Relaxed structures from a DFT study of Au on Ti's site in Ti (P63/mmc)

They can include metastable forms and reference structures, such as a clean host or a free molecule. Learned potentials proposed many of the starting structures, and made any amorphous part.

A periodic cell (AuTi95), relaxed in PBEsol:
96
Lattice="11.6032 0 0 -5.8016 10.0487 0 0 0 13.7671" pbc="T T T"
Au 0.003 1.676 1.142
Ti 2.901 1.728 1.143
Ti 5.805 1.677 1.141
Ti 8.706 1.727 1.141
Ti -1.491 4.158 1.142
Ti 1.499 4.162 1.142
Ti 4.359 4.19 1.142
Ti 7.252 4.192 1.142
Ti -2.897 6.7 1.143
Ti 0.003 6.67 1.143
Ti 2.905 6.702 1.142
Ti 5.804 6.696 1.141
Ti -4.393 9.187 1.142
Ti -1.472 9.228 1.142
Ti 1.479 9.227 1.143
Ti 4.402 9.191 1.143
Ti 1.45 0.836 3.444
Ti 4.349 0.841 3.435
Ti 7.26 0.841 3.436
Ti 10.157 0.843 3.445
Ti 0.006 3.351 3.445
Ti 5.805 3.358 3.437
Ti -1.448 5.855 3.436
Ti 1.454 5.858 3.436
Ti 4.361 5.859 3.437
Ti 7.248 5.86 3.437
Ti -2.902 8.379 3.437
Ti 0.003 8.374 3.413
Ti 2.911 8.38 3.435
Ti 2.93 3.366 3.472
Ti 8.679 3.366 3.471
Ti 5.805 8.344 3.471
Ti 0.005 1.677 5.669
Ti 2.897 1.668 5.734
Ti 5.805 1.68 5.726
Ti 8.711 1.669 5.736
Ti -1.438 4.185 5.736
Ti 1.445 4.188 5.737
Ti 4.359 4.19 5.74
Ti 7.252 4.191 5.74
Ti -2.9 6.698 5.725
Ti 0.002 6.706 5.724
Ti 2.908 6.7 5.726
Ti 5.805 6.696 5.74
Ti -4.344 9.221 5.737
Ti -1.44 9.21 5.724
Ti 1.449 9.208 5.723
Ti 4.353 9.223 5.735
Ti 1.443 0.845 8.025
Ti 4.356 0.835 8.025
Ti 7.252 0.833 8.025
Ti 10.168 0.846 8.025
Ti 0.004 3.339 8.026
Ti 2.905 3.35 8.026
Ti 5.806 3.345 8.025
Ti 8.705 3.351 8.026
Ti -1.444 5.866 8.026
Ti 1.452 5.868 8.026
Ti 4.349 5.865 8.025
Ti 7.26 5.866 8.026
Ti -2.891 8.375 8.026
Ti 0.004 8.374 8.025
Ti 2.901 8.377 8.026
Ti 5.805 8.374 8.026
Ti 2.898 1.668 10.317
Ti 5.805 1.68 10.327
Ti 8.712 1.667 10.316
Ti -1.438 4.185 10.316
Ti 1.445 4.187 10.317
Ti 4.359 4.19 10.311
Ti 7.251 4.19 10.311
Ti -2.9 6.698 10.326
Ti 0.002 6.706 10.328
Ti 2.908 6.7 10.326
Ti 5.804 6.696 10.311
Ti -4.344 9.221 10.317
Ti -1.44 9.209 10.329
Ti 1.448 9.208 10.328
Ti 4.353 9.223 10.316
Ti 0.004 1.676 10.381
Ti 1.452 0.839 12.607
Ti 4.348 0.842 12.615
Ti 7.26 0.84 12.615
Ti 10.158 0.843 12.606
Ti 0.006 3.35 12.607
Ti 2.931 3.365 12.581
Ti 5.806 3.359 12.614
Ti 8.678 3.366 12.58
Ti -1.448 5.855 12.616
Ti 1.454 5.858 12.616
Ti 4.361 5.858 12.614
Ti 7.249 5.86 12.614
Ti 5.805 8.345 12.581
Ti -2.902 8.377 12.615
Ti 0.004 8.374 12.638
Ti 2.911 8.381 12.616
